Relaxed structures from a DFT study of Ge on Co's site at the prismatic ⟨a⟩ edge dislocation in Co (P63/mmc)

They can include metastable forms and reference structures, such as a clean host or a free molecule. Learned potentials proposed many of the starting structures, and made any amorphous part.

The defect in the dipole's cell (Co647Ge, net moment 1069.9 μB), relaxed in RPBE with the first 420 atoms held:
648
Lattice="34.2018 0 0 1.196 26.1624 0 0 0 8.156" pbc="T T T"
Co 23.13 1.136 0.001
Co 25.724 1.114 0.001
Co 20.522 1.218 0.001
Co 28.325 1.156 0.001
Co 30.947 1.248 0.001
Co 17.907 1.325 0.001
Co 15.282 1.448 0.001
Co 33.582 1.363 0.001
Co 12.645 1.569 0.001
Co 10.004 1.654 0.001
Co 21.863 3.33 0.001
Co 24.433 3.286 0.001
Co 27.003 3.29 0.001
Co 29.584 3.343 0.001
Co 19.279 3.416 0.001
Co 32.184 3.433 0.001
Co 0.604 3.548 0.001
Co 16.681 3.523 0.001
Co 14.055 3.643 0.001
Co 3.256 3.677 0.001
Co 5.948 3.788 0.001
Co 8.689 3.794 0.001
Co 11.393 3.764 0.001
Co 20.625 5.539 0.001
Co 23.17 5.476 0.001
Co 25.712 5.454 0
Co 28.258 5.478 0
Co 30.814 5.542 0
Co 18.069 5.632 0.001
Co 33.387 5.639 0
Co 15.489 5.74 0.001
Co 1.791 5.756 0
Co 4.462 5.893 0
Co 12.86 5.859 0.001
Co 7.307 5.96 0.001
Co 10.089 5.976 0.001
Co 24.451 7.643 0
Co 26.961 7.641 0
Co 21.945 7.691 0.001
Co 29.471 7.686 0
Co 19.448 7.778 0.001
Co 31.973 7.774 0
Co 16.964 7.889 0.001
Co 34.456 7.896 0.001
Co 14.511 8.026 0.001
Co 2.693 8.055 0.001
Co 12.108 8.194 0.001
Co 5.075 8.252 0.001
Co 7.418 8.374 0.002
Co 9.756 8.363 0.001
Co 25.699 9.824 0
Co 28.177 9.848 0
Co 20.755 9.941 0.001
Co 23.222 9.857 0
Co 30.647 9.928 0
Co 33.101 10.05 0.001
Co 18.301 10.056 0.001
Co 1.332 10.203 0.001
Co 15.864 10.191 0.001
Co 13.442 10.341 0.001
Co 24.464 12.03 0
Co 26.921 12.021 0
Co 22.016 12.106 0.001
Co 29.372 12.085 0
Co 19.579 12.227 0.001
Co 31.811 12.207 0.001
Co 17.148 12.363 0.001
Co 25.688 14.207 0
Co 28.122 14.243 0
Co 23.255 14.27 0
Co 20.83 14.395 0.001
Co 30.55 14.361 0
Co 18.404 14.535 0.001
Co 24.494 16.426 0
Co 26.886 16.402 0
Co 29.284 16.504 0
Co 22.092 16.554 0.001
Co 19.679 16.699 0.001
Co 17.246 16.829 0.001
Co 23.391 18.729 0.001
Co 25.705 18.685 0
Co 28.006 18.699 0
Co 30.348 18.81 0.001
Co 21.021 18.854 0.001
Co 18.587 18.973 0.001
Co 22.736 20.983 0.001
Co 25.505 20.987 0.001
Co 28.481 20.964 0.001
Co 31.164 21.04 0.001
Co 20.099 21.076 0.001
Co 17.513 21.182 0.001
Co 24.211 23.03 0.001
Co 26.966 22.966 0.001
Co 21.553 23.127 0.001
Co 29.68 23.074 0.001
Co 18.925 23.246 0.001
Co 32.335 23.191 0.001
Co 16.319 23.366 0.001
Co 25.616 25.117 0.001
Co 28.252 25.14 0.001
Co 22.968 25.197 0.001
Co 30.901 25.236 0.001
Co 20.338 25.301 0.001
Co 17.711 25.425 0.001
Co 33.546 25.354 0.001
Co 15.089 25.548 0.001
Co 21.805 0.52 2.04
Co 24.421 0.459 2.04
Co 27.035 0.479 2.04
Co 19.189 0.621 2.04
Co 29.657 0.562 2.04
Co 16.566 0.744 2.04
Co 32.291 0.679 2.04
Co 13.939 0.867 2.04
Co 11.309 0.97 2.04
Co 23.138 2.623 2.04
Co 25.718 2.604 2.04
Co 28.304 2.644 2.04
Co 20.552 2.698 2.04
Co 30.901 2.732 2.04
Co 17.96 2.802 2.04
Co 33.513 2.845 2.04
Co 15.352 2.922 2.04
Co 1.942 2.969 2.04
Co 12.724 3.042 2.04
Co 4.597 3.087 2.04
Co 10.064 3.137 2.04
Co 7.308 3.195 2.04
Co 21.884 4.802 2.04
Co 24.435 4.759 2.039
Co 26.988 4.764 2.04
Co 29.547 4.817 2.04
Co 19.329 4.884 2.04
Co 32.116 4.905 2.04
Co 0.498 5.011 2.04
Co 16.766 4.986 2.04
Co 3.113 5.12 2.04
Co 14.178 5.092 2.04
Co 5.794 5.2 2.04
Co 8.76 5.176 2.04
Co 11.54 5.184 2.04
Co 23.183 6.936 2.039
Co 25.704 6.915 2.039
Co 28.227 6.94 2.039
Co 20.671 6.998 2.04
Co 30.746 7.003 2.039
Co 18.172 7.089 2.04
Co 33.251 7.098 2.04
Co 1.523 7.213 2.04
Co 15.695 7.195 2.04
Co 3.937 7.349 2.04
Co 13.263 7.314 2.04
Co 10.896 7.438 2.04
Co 6.281 7.463 2.041
Co 8.582 7.479 2.041
Co 21.96 9.141 2.04
Co 24.448 9.093 2.039
Co 26.944 9.091 2.039
Co 29.437 9.137 2.039
Co 19.489 9.227 2.04
Co 31.914 9.225 2.04
Co 17.037 9.339 2.04
Co 34.367 9.346 2.04
Co 2.593 9.495 2.04
Co 14.605 9.47 2.04
Co 12.192 9.616 2.04
Co 23.212 11.297 2.04
Co 25.688 11.263 2.039
Co 28.169 11.288 2.039
Co 20.752 11.383 2.04
Co 30.635 11.369 2.039
Co 18.31 11.501 2.04
Co 33.081 11.494 2.04
Co 15.879 11.634 2.04
Co 26.918 13.445 2.039
Co 21.997 13.539 2.04
Co 24.45 13.456 2.039
Co 29.378 13.515 2.039
Co 31.818 13.644 2.04
Co 19.564 13.668 2.04
Co 17.136 13.806 2.04
Co 25.687 15.6 2.039
Co 28.112 15.644 2.039
Co 23.259 15.68 2.039
Co 20.842 15.829 2.04
Co 30.534 15.785 2.04
Co 18.42 15.979 2.04
Co 24.53 17.805 2.039
Co 26.868 17.79 2.039
Co 29.211 17.906 2.04
Co 22.177 17.977 2.04
Co 19.773 18.144 2.04
Co 24.181 20.189 2.04
Co 26.966 20.205 2.04
Co 21.416 20.31 2.04
Co 29.812 20.266 2.04
Co 18.789 20.428 2.04
Co 22.882 22.404 2.04
Co 25.585 22.369 2.04
Co 28.327 22.375 2.04
Co 20.222 22.526 2.04
Co 31.02 22.483 2.04
Co 17.597 22.646 2.04
Co 24.272 24.513 2.04
Co 26.94 24.482 2.04
Co 21.631 24.599 2.04
Co 29.596 24.552 2.04
Co 18.995 24.721 2.04
Co 32.25 24.669 2.04
Co 16.37 24.843 2.04
Co 23.13 1.136 4.079
Co 25.724 1.114 4.079
Co 20.522 1.218 4.079
Co 28.325 1.156 4.079
Co 30.947 1.248 4.079
Co 17.907 1.325 4.079
Co 15.282 1.448 4.079
Co 33.582 1.363 4.079
Co 12.645 1.569 4.079
Co 10.004 1.654 4.079
Co 21.863 3.33 4.079
Co 24.433 3.286 4.079
Co 27.003 3.29 4.079
Co 29.584 3.343 4.079
Co 19.279 3.416 4.079
Co 32.184 3.433 4.079
Co 0.604 3.548 4.078
Co 16.681 3.523 4.079
Co 14.055 3.643 4.079
Co 3.256 3.677 4.079
Co 5.948 3.788 4.079
Co 8.689 3.794 4.079
Co 11.393 3.764 4.079
Co 20.625 5.539 4.079
Co 23.17 5.476 4.079
Co 25.712 5.454 4.078
Co 28.258 5.478 4.078
Co 30.814 5.542 4.078
Co 18.069 5.632 4.079
Co 33.387 5.639 4.078
Co 15.489 5.74 4.079
Co 1.791 5.756 4.078
Co 4.462 5.893 4.078
Co 12.86 5.859 4.079
Co 7.307 5.96 4.079
Co 10.089 5.976 4.079
Co 24.451 7.643 4.078
Co 26.961 7.641 4.078
Co 21.945 7.691 4.079
Co 29.471 7.686 4.078
Co 19.448 7.778 4.079
Co 31.973 7.774 4.078
Co 16.964 7.889 4.079
Co 34.456 7.897 4.079
Co 14.511 8.026 4.079
Co 2.693 8.055 4.079
Co 12.108 8.194 4.079
Co 5.075 8.252 4.079
Co 7.418 8.374 4.08
Co 9.756 8.363 4.079
Co 25.699 9.824 4.078
Co 28.177 9.848 4.078
Co 20.755 9.941 4.079
Co 23.222 9.857 4.078
Co 30.647 9.928 4.078
Co 33.101 10.05 4.079
Co 18.301 10.056 4.079
Co 1.332 10.203 4.079
Co 15.864 10.191 4.079
Co 13.442 10.341 4.079
Co 24.464 12.03 4.078
Co 26.921 12.021 4.078
Co 22.016 12.106 4.079
Co 29.372 12.085 4.078
Co 19.579 12.227 4.079
Co 31.811 12.207 4.079
Co 17.148 12.363 4.079
Co 25.688 14.207 4.078
Co 28.122 14.243 4.078
Co 23.255 14.27 4.078
Co 20.83 14.395 4.079
Co 30.55 14.361 4.078
Co 18.404 14.535 4.079
Co 24.494 16.426 4.078
Co 26.886 16.402 4.078
Co 29.284 16.504 4.078
Co 22.092 16.554 4.079
Co 19.679 16.699 4.079
Co 17.246 16.829 4.079
Co 23.391 18.729 4.079
Co 25.705 18.685 4.078
Co 28.006 18.699 4.078
Co 30.348 18.81 4.079
Co 21.021 18.854 4.079
Co 18.587 18.973 4.079
Co 22.736 20.983 4.079
Co 25.505 20.987 4.079
Co 28.481 20.964 4.079
Co 31.164 21.04 4.079
Co 20.099 21.076 4.079
Co 17.513 21.182 4.079
Co 24.211 23.03 4.079
Co 26.966 22.966 4.079
Co 21.553 23.127 4.079
Co 29.68 23.074 4.079
Co 18.925 23.246 4.079
Co 32.335 23.191 4.079
Co 16.319 23.366 4.079
Co 25.616 25.117 4.079
Co 28.252 25.14 4.079
Co 22.968 25.197 4.079
Co 30.901 25.236 4.079
Co 20.338 25.301 4.079
Co 17.711 25.425 4.079
Co 33.546 25.354 4.079
Co 15.089 25.548 4.079
Co 21.805 0.52 6.118
Co 24.421 0.459 6.118
Co 27.035 0.479 6.118
Co 19.189 0.621 6.118
Co 29.657 0.562 6.118
Co 16.566 0.744 6.118
Co 32.291 0.679 6.118
Co 13.939 0.867 6.118
Co 11.309 0.97 6.118
Co 23.138 2.623 6.118
Co 25.718 2.604 6.118
Co 28.304 2.644 6.118
Co 20.552 2.698 6.118
Co 30.901 2.732 6.118
Co 17.96 2.802 6.118
Co 33.513 2.845 6.118
Co 15.352 2.922 6.118
Co 1.942 2.969 6.118
Co 12.724 3.042 6.118
Co 4.597 3.087 6.118
Co 10.064 3.137 6.118
Co 7.308 3.195 6.118
Co 21.884 4.802 6.118
Co 24.435 4.759 6.117
Co 26.988 4.764 6.118
Co 29.547 4.817 6.118
Co 19.329 4.884 6.118
Co 32.116 4.905 6.118
Co 0.498 5.011 6.118
Co 16.766 4.986 6.118
Co 3.113 5.12 6.118
Co 14.178 5.092 6.118
Co 5.794 5.2 6.118
Co 8.76 5.176 6.118
Co 11.54 5.184 6.118
Co 23.183 6.936 6.117
Co 25.704 6.915 6.117
Co 28.227 6.94 6.117
Co 20.671 6.998 6.118
Co 30.746 7.003 6.117
Co 18.172 7.089 6.118
Co 33.251 7.098 6.118
Co 1.523 7.213 6.118
Co 15.695 7.195 6.118
Co 3.937 7.349 6.118
Co 13.263 7.314 6.118
Co 10.896 7.438 6.118
Co 6.281 7.463 6.119
Co 8.582 7.479 6.119
Co 21.96 9.141 6.118
Co 24.448 9.093 6.117
Co 26.944 9.091 6.117
Co 29.437 9.137 6.117
Co 19.489 9.227 6.118
Co 31.914 9.225 6.118
Co 17.037 9.339 6.118
Co 34.367 9.346 6.118
Co 2.593 9.495 6.118
Co 14.605 9.47 6.118
Co 12.192 9.616 6.118
Co 23.212 11.297 6.118
Co 25.688 11.263 6.117
Co 28.169 11.288 6.117
Co 20.752 11.383 6.118
Co 30.635 11.369 6.117
Co 18.31 11.501 6.118
Co 33.081 11.494 6.118
Co 15.879 11.634 6.118
Co 26.918 13.445 6.117
Co 21.997 13.539 6.118
Co 24.45 13.456 6.117
Co 29.378 13.515 6.117
Co 31.818 13.644 6.118
Co 19.564 13.668 6.118
Co 17.136 13.806 6.118
Co 25.687 15.6 6.117
Co 28.112 15.644 6.117
Co 23.259 15.68 6.117
Co 20.842 15.829 6.118
Co 30.534 15.785 6.118
Co 18.42 15.979 6.118
Co 24.53 17.805 6.117
Co 26.868 17.79 6.117
Co 29.211 17.906 6.117
Co 22.177 17.977 6.118
Co 19.773 18.144 6.118
Co 24.181 20.189 6.118
Co 26.966 20.205 6.118
Co 21.416 20.31 6.118
Co 29.812 20.266 6.118
Co 18.789 20.428 6.118
Co 22.882 22.404 6.118
Co 25.585 22.369 6.118
Co 28.327 22.375 6.118
Co 20.222 22.526 6.118
Co 31.02 22.483 6.118
Co 17.597 22.646 6.118
Co 24.272 24.513 6.118
Co 26.94 24.482 6.118
Co 21.631 24.599 6.118
Co 29.596 24.552 6.118
Co 18.995 24.721 6.118
Co 32.25 24.669 6.118
Co 16.37 24.843 6.118
Co 2.026 1.491 0.001
Co 4.68 1.609 0.001
Co 7.336 1.681 0.001
Co 3.75 10.372 0.001
Co 6.171 10.515 0.001
Co 11.025 10.487 0.001
Co 8.598 10.563 0.001
Co 34.239 12.358 0.001
Co 2.465 12.514 0.001
Co 14.72 12.501 0.001
Co 4.904 12.643 0
Co 12.286 12.628 0.001
Co 7.365 12.713 0.003
Co 9.834 12.708 0.001
Co 32.973 14.515 0.001
Co 1.201 14.665 0.001
Co 15.974 14.668 0.001
Co 3.646 14.789 0.002
Co 13.532 14.785 0.001
Co 6.112 14.866 0.002
Co 8.595 14.893 0.002
Co 11.072 14.867 0.002
Co 31.691 16.664 0.001
Co 34.117 16.813 0.001
Co 2.366 16.935 0.002
Co 14.795 16.94 0.001
Co 4.837 17.019 0.002
Co 12.325 17.025 0.002
Co 7.337 17.056 0.037
Co 9.841 17.067 0.003
Co 32.759 18.947 0.001
Co 1.028 19.062 0.001
Co 16.11 19.08 0.001
Co 3.527 19.161 0.003
Co 6.039 19.231 0.037
Co 11.105 19.232 0.003
Co 13.612 19.169 0
Co 8.592 19.257 0.037
Co 33.779 21.149 0.001
Co 2.158 21.259 0.003
Co 14.952 21.285 0.001
Co 4.724 21.35 0.003
Co 7.291 21.407 0.003
Co 9.852 21.412 0.003
Co 12.401 21.368 0.003
Co 34.964 23.317 0.001
Co 3.376 23.432 0.001
Co 5.973 23.521 0.002
Co 11.142 23.545 0.001
Co 13.728 23.471 0.001
Co 8.562 23.563 0.002
Co 1.984 25.483 0.001
Co 4.619 25.601 0.001
Co 12.474 25.648 0.001
Co 7.243 25.685 0.001
Co 9.857 25.707 0.001
Co 0.73 0.806 2.04
Co 3.376 0.925 2.04
Co 6.025 1.022 2.04
Co 8.662 1.048 2.04
Co 5.001 9.655 2.04
Co 9.791 9.74 2.04
Co 7.399 9.76 2.041
Co 1.309 11.643 2.04
Co 3.733 11.797 2.04
Co 13.454 11.773 2.04
Co 6.16 11.916 2.041
Co 11.029 11.896 2.04
Co 8.597 11.956 2.041
Co 34.245 13.8 2.04
Co 14.706 13.942 2.04
Co 2.471 13.952 2.04
Co 4.909 14.074 2.04
Co 7.362 14.138 2.04
Co 9.82 14.134 2.04
Co 12.269 14.062 2.04
Co 32.951 15.956 2.04
Co 1.181 16.108 2.04
Co 15.982 16.112 2.04
Co 3.635 16.233 2.04
Co 13.529 16.227 2.04
Co 6.105 16.309 2.04
Co 8.583 16.335 2.041
Co 11.061 16.309 2.041
Co 31.59 18.103 2.04
Co 17.319 18.279 2.04
Co 34.027 18.262 2.04
Co 2.306 18.386 2.041
Co 14.836 18.39 2.04
Co 4.806 18.478 2.04
Co 7.32 18.523 2.04
Co 9.835 18.526 2.041
Co 12.338 18.475 2.04
Co 32.485 20.404 2.04
Co 16.211 20.536 2.04
Co 35.091 20.521 2.041
Co 3.461 20.621 2.04
Co 13.657 20.628 2.04
Co 6.016 20.687 2.041
Co 8.574 20.712 2.041
Co 11.114 20.692 2.04
Co 33.673 22.612 2.04
Co 2.092 22.73 2.041
Co 4.693 22.821 2.04
Co 12.418 22.839 2.04
Co 15 22.752 2.04
Co 7.276 22.872 2.04
Co 9.847 22.881 2.041
Co 34.895 24.798 2.04
Co 3.329 24.915 2.04
Co 5.952 25.007 2.04
Co 11.149 25.032 2.04
Co 13.757 24.951 2.04
Co 8.555 25.051 2.04
Co 7.337 17.056 4.044
Co 6.039 19.231 4.045
Co 8.591 19.257 4.044
Co 2.026 1.491 4.079
Co 4.68 1.609 4.079
Co 7.336 1.681 4.079
Co 3.75 10.372 4.079
Co 6.171 10.515 4.08
Co 11.025 10.487 4.079
Co 8.598 10.564 4.08
Co 34.239 12.358 4.079
Co 2.465 12.514 4.079
Co 14.72 12.501 4.079
Co 4.904 12.643 4.08
Co 12.286 12.628 4.079
Co 7.365 12.713 4.078
Co 9.834 12.708 4.08
Co 32.973 14.515 4.079
Co 1.201 14.665 4.079
Co 15.974 14.668 4.079
Co 3.646 14.789 4.079
Co 13.532 14.785 4.079
Co 6.112 14.866 4.078
Co 8.594 14.893 4.079
Co 11.072 14.867 4.079
Co 31.691 16.664 4.079
Co 34.117 16.813 4.079
Co 2.366 16.935 4.079
Co 14.795 16.94 4.079
Co 4.837 17.019 4.078
Co 12.325 17.026 4.079
Co 9.841 17.067 4.079
Co 32.759 18.947 4.079
Co 1.028 19.062 4.08
Co 16.11 19.08 4.079
Co 3.527 19.161 4.079
Co 11.105 19.233 4.079
Co 13.612 19.169 4.08
Co 33.779 21.149 4.08
Co 2.158 21.259 4.078
Co 4.724 21.35 4.079
Co 14.952 21.285 4.079
Co 7.291 21.407 4.078
Co 9.852 21.412 4.078
Co 12.401 21.368 4.078
Co 34.964 23.317 4.08
Co 3.376 23.432 4.08
Co 5.973 23.521 4.079
Co 11.142 23.545 4.08
Co 13.728 23.471 4.079
Co 8.562 23.563 4.079
Co 1.985 25.482 4.079
Co 4.619 25.601 4.08
Co 12.474 25.648 4.079
Co 7.243 25.685 4.079
Co 9.857 25.707 4.079
Co 0.73 0.806 6.118
Co 3.376 0.926 6.118
Co 6.025 1.022 6.118
Co 8.662 1.049 6.118
Co 5 9.654 6.118
Co 9.791 9.739 6.118
Co 7.399 9.76 6.119
Co 1.309 11.643 6.118
Co 3.732 11.796 6.118
Co 13.455 11.773 6.118
Co 6.16 11.918 6.119
Co 11.03 11.895 6.118
Co 8.597 11.957 6.119
Co 34.244 13.8 6.118
Co 14.706 13.942 6.118
Co 2.471 13.952 6.118
Co 4.91 14.08 6.118
Co 7.362 14.129 6.118
Co 9.819 14.14 6.118
Co 12.268 14.061 6.118
Co 32.95 15.956 6.118
Co 1.18 16.109 6.118
Co 15.983 16.112 6.118
Co 3.628 16.23 6.118
Co 13.53 16.227 6.118
Co 6.091 16.285 6.118
Co 8.597 16.313 6.118
Co 11.068 16.306 6.118
Co 31.59 18.103 6.118
Co 17.319 18.279 6.118
Co 34.025 18.262 6.118
Co 2.311 18.386 6.119
Co 14.837 18.389 6.118
Co 4.781 18.472 6.118
Ge 7.321 18.527 6.119
Co 9.86 18.519 6.118
Co 12.333 18.475 6.118
Co 32.484 20.404 6.118
Co 16.212 20.536 6.118
Co 35.092 20.521 6.118
Co 3.456 20.624 6.118
Co 13.656 20.628 6.118
Co 6.006 20.713 6.118
Co 8.584 20.738 6.118
Co 11.119 20.694 6.118
Co 33.673 22.612 6.118
Co 2.093 22.729 6.118
Co 4.696 22.817 6.118
Co 12.417 22.838 6.118
Co 15 22.752 6.118
Co 7.276 22.881 6.118
Co 9.844 22.877 6.118
Co 34.895 24.798 6.118
Co 3.328 24.916 6.118
Co 5.951 25.008 6.118
Co 11.149 25.033 6.118
Co 13.757 24.951 6.118
Co 8.555 25.052 6.118

The defect in the perfect supercell (Co255Ge, net moment 420.2 μB), relaxed in RPBE with the first 38 atoms held:
256
Lattice="20.1267 0 0 10.0633 17.4302 0 0 0 8.156" pbc="T T T"
Co 10.063 1.453 0
Co 10.063 5.81 0
Co 8.805 7.989 0
Co 11.321 7.989 0
Co 15.095 10.168 0
Co 25.159 10.168 0
Co 18.869 12.346 0
Co 21.385 12.346 0
Co 20.127 14.525 0
Co 10.063 2.905 2.039
Co 10.063 7.263 2.039
Co 6.29 9.441 2.039
Co 13.837 9.441 2.039
Co 17.611 11.62 2.039
Co 20.127 11.62 2.039
Co 22.643 11.62 2.039
Co 18.869 13.799 2.039
Co 21.385 13.799 2.039
Co 20.127 15.978 2.039
Co 10.063 1.453 4.078
Co 10.063 5.81 4.078
Co 8.805 7.989 4.078
Co 11.321 7.989 4.078
Co 15.095 10.168 4.078
Co 25.159 10.168 4.078
Co 18.869 12.346 4.078
Co 21.385 12.346 4.078
Co 20.127 14.525 4.078
Co 10.063 2.905 6.117
Co 10.063 7.263 6.117
Co 6.29 9.441 6.117
Co 13.837 9.441 6.117
Co 17.611 11.62 6.117
Co 20.127 11.62 6.117
Co 22.643 11.62 6.117
Co 18.869 13.799 6.117
Co 21.385 13.799 6.117
Co 20.127 15.978 6.117
Co 2.549 1.454 0
Co 5.031 1.454 0
Co 7.552 1.454 0
Co 12.578 1.454 0
Co 15.099 1.455 0
Co 17.582 1.455 -0.001
Co 3.783 3.637 -0.001
Co 6.293 3.632 -0.001
Co 8.808 3.633 0
Co 11.322 3.633 0
Co 13.837 3.633 0
Co 16.348 3.636 0
Co 21.403 3.659 0.001
Co 5.034 5.812 -0.001
Co 7.549 5.811 0
Co 12.579 5.812 0
Co 15.096 5.813 0
Co 17.614 5.808 0
Co 20.128 5.822 0
Co 22.644 5.809 0
Co 6.292 7.991 0
Co 13.837 7.99 0
Co 16.353 7.992 0
Co 18.87 7.991 0
Co 21.388 7.991 0
Co 23.904 7.992 0
Co 7.549 10.168 0
Co 10.065 10.167 0
Co 12.58 10.167 0
Co 17.611 10.169 0
Co 20.128 10.169 0
Co 22.645 10.17 0
Co 8.807 12.346 0
Co 11.324 12.345 0
Co 13.839 12.345 0
Co 16.355 12.346 0
Co 23.902 12.347 0
Co 26.417 12.345 0
Co 10.065 14.518 -0.001
Co 12.579 14.528 -0.001
Co 15.097 14.525 0
Co 17.613 14.525 0
Co 22.644 14.526 0
Co 25.16 14.525 0
Co 27.678 14.528 0
Co 13.848 16.7 0
Co 16.357 16.705 0
Co 18.872 16.704 0
Co 21.386 16.705 0
Co 23.901 16.706 0
Co 26.409 16.7 0
Co 28.919 16.678 0.001
Co 3.78 0.722 2.039
Co 6.29 0.725 2.038
Co 8.804 0.725 2.039
Co 11.319 0.726 2.039
Co 13.833 0.726 2.038
Co 16.343 0.722 2.041
Co 2.522 2.909 2.039
Co 5.033 2.904 2.039
Co 7.547 2.904 2.039
Co 12.576 2.905 2.039
Co 15.09 2.905 2.04
Co 17.602 2.908 2.041
Co 3.773 5.085 2.039
Co 6.288 5.083 2.038
Co 8.804 5.083 2.039
Co 11.319 5.084 2.039
Co 13.834 5.084 2.039
Co 16.35 5.086 2.04
Co 18.866 5.091 2.04
Co 21.384 5.091 2.039
Co 5.031 7.263 2.038
Co 7.546 7.261 2.039
Co 12.577 7.262 2.039
Co 15.093 7.263 2.039
Co 17.608 7.264 2.038
Co 20.125 7.267 2.041
Co 22.642 7.264 2.038
Co 8.804 9.44 2.039
Co 11.32 9.44 2.039
Co 16.351 9.442 2.039
Co 18.867 9.443 2.039
Co 21.384 9.443 2.039
Co 23.899 9.441 2.039
Co 7.546 11.618 2.038
Co 10.062 11.617 2.039
Co 12.578 11.618 2.039
Co 15.095 11.619 2.039
Co 25.157 11.618 2.039
Co 8.803 13.795 2.039
Co 11.321 13.795 2.039
Co 13.837 13.796 2.038
Co 16.353 13.796 2.039
Co 23.898 13.797 2.039
Co 26.414 13.796 2.038
Co 10.061 15.968 2.04
Co 12.584 15.971 2.039
Co 15.098 15.974 2.04
Co 17.611 15.976 2.039
Co 22.64 15.977 2.039
Co 25.153 15.975 2.04
Co 27.666 15.971 2.04
Co 1.27 0.717 2.072
Co 18.853 0.717 2.072
Co 20.125 2.92 2.072
Co 2.522 1.451 4.077
Co 5.036 1.454 4.078
Co 7.55 1.454 4.078
Co 12.579 1.455 4.078
Co 15.095 1.454 4.078
Co 17.609 1.451 4.078
Co 20.129 1.454 4.078
Co 3.776 3.633 4.078
Co 6.292 3.633 4.078
Co 8.807 3.632 4.078
Co 11.323 3.633 4.078
Co 13.838 3.634 4.078
Co 16.355 3.633 4.078
Co 18.872 3.639 4.078
Co 21.386 3.638 4.077
Co 5.034 5.812 4.078
Co 7.549 5.811 4.077
Co 12.58 5.812 4.078
Co 15.096 5.812 4.078
Co 17.611 5.814 4.078
Co 20.128 5.816 4.078
Co 22.646 5.813 4.078
Co 6.292 7.99 4.078
Co 13.837 7.99 4.078
Co 16.353 7.991 4.078
Co 18.869 7.992 4.078
Co 21.388 7.992 4.078
Co 23.903 7.99 4.078
Co 7.55 10.168 4.078
Co 10.065 10.168 4.078
Co 12.58 10.168 4.078
Co 17.612 10.169 4.078
Co 20.128 10.169 4.078
Co 22.645 10.17 4.078
Co 8.808 12.346 4.078
Co 11.323 12.346 4.078
Co 13.839 12.346 4.078
Co 16.355 12.346 4.078
Co 23.902 12.347 4.078
Co 26.418 12.346 4.078
Co 10.065 14.526 4.078
Co 12.582 14.524 4.078
Co 15.098 14.524 4.078
Co 17.613 14.526 4.078
Co 22.644 14.526 4.078
Co 25.159 14.524 4.078
Co 27.675 14.524 4.078
Co 11.329 16.703 4.078
Co 13.843 16.702 4.078
Co 16.358 16.705 4.078
Co 18.872 16.704 4.078
Co 21.386 16.705 4.078
Co 23.9 16.705 4.078
Co 26.414 16.703 4.078
Co 28.929 16.703 4.078
Co 1.271 0.717 6.08
Co 3.78 0.722 6.115
Co 6.29 0.725 6.118
Co 8.805 0.725 6.117
Co 11.319 0.726 6.117
Co 13.833 0.726 6.118
Co 16.344 0.722 6.116
Co 18.853 0.718 6.083
Co 2.522 2.909 6.114
Co 5.033 2.904 6.116
Co 7.547 2.904 6.117
Co 12.577 2.905 6.117
Co 15.091 2.905 6.117
Co 17.602 2.908 6.116
Co 20.125 2.92 6.08
Co 3.774 5.086 6.116
Co 6.289 5.083 6.116
Co 8.804 5.083 6.117
Co 11.319 5.084 6.117
Co 13.834 5.084 6.117
Co 16.349 5.085 6.116
Co 18.866 5.091 6.116
Co 21.384 5.092 6.115
Co 5.031 7.263 6.117
Co 7.546 7.261 6.117
Co 12.577 7.262 6.117
Co 15.093 7.263 6.117
Co 17.608 7.264 6.118
Co 20.125 7.267 6.116
Co 22.642 7.264 6.118
Co 8.804 9.44 6.117
Co 11.32 9.44 6.117
Co 16.351 9.442 6.117
Co 18.867 9.442 6.117
Co 21.384 9.442 6.118
Co 23.899 9.441 6.117
Co 7.546 11.618 6.117
Co 10.062 11.618 6.117
Co 12.578 11.618 6.117
Co 15.095 11.619 6.117
Co 25.157 11.618 6.117
Co 8.803 13.796 6.116
Co 11.321 13.795 6.116
Co 13.837 13.796 6.117
Co 16.353 13.797 6.117
Co 23.898 13.797 6.117
Co 26.414 13.796 6.118
Co 10.062 15.968 6.115
Co 12.584 15.971 6.116
Co 15.098 15.974 6.115
Co 17.611 15.976 6.117
Co 22.64 15.977 6.117
Co 25.153 15.974 6.116
Co 27.666 15.972 6.116
Ge 20.13 1.454 8.154
Co 18.856 3.659 8.155
Co 11.339 16.678 8.155
